Relaxed crystal structures

TlInBr2 (Pmmn), relaxed in r2SCAN+rVV10:
{"group": "Pmmn", "origin": 2, "cell": {"a": 4.436, "b": 4.722, "c": 12.282}, "sites": [["In", "2a", 0.25, 0.25, 0.1414], ["Br", "2a", 0.25, 0.25, 0.8987], ["Tl", "2b", 0.25, 0.75, 0.3555], ["Br", "2b", 0.25, 0.75, 0.607]]}

Tl2InBr3 (Cmcm), relaxed in r2SCAN+rVV10:
{"group": "Cmcm", "cell": {"a": 4.399, "b": 36.812, "c": 4.796}, "sites": [["In", "4c", 0, 0.797, 0.25], ["Br", "4c", 0, 0.716, 0.25], ["Tl", "4c", 0, 0.1316, 0.25], ["Br", "4c", 0, 0.0473, 0.25], ["Tl", "4c", 0, 0.4641, 0.25], ["Br", "4c", 0, 0.3801, 0.25]]}

Tl2InBr3 (Amm2), relaxed in r2SCAN+rVV10:
{"group": "Amm2", "cell": {"a": 4.778, "b": 4.4, "c": 36.894}, "sites": [["In", "2a", 0, 0, 0.1305], ["In", "2a", 0, 0, 0.4641], ["Tl", "2a", 0, 0, 0.7978], ["Br", "2a", 0, 0, 0.0514], ["Br", "2a", 0, 0, 0.3848], ["Br", "2a", 0, 0, 0.7165], ["Tl", "2b", 0.5, 0, 0.8689], ["Tl", "2b", 0.5, 0, 0.5351], ["Tl", "2b", 0.5, 0, 0.2017], ["Br", "2b", 0.5, 0, 0.9544], ["Br", "2b", 0.5, 0, 0.6206], ["Br", "2b", 0.5, 0, 0.2891]]}

Tl2InBr3 (P-3m1), relaxed in r2SCAN+rVV10:
{"group": "P-3m1", "cell": {"a": 5.573, "c": 6.823}, "sites": [["Tl", "2d", "1/3", "2/3", 0.3317], ["In", "1a", 0, 0, 0], ["Br", "1b", 0, 0, 0.5], ["Br", "2d", "1/3", "2/3", 0.8343]]}
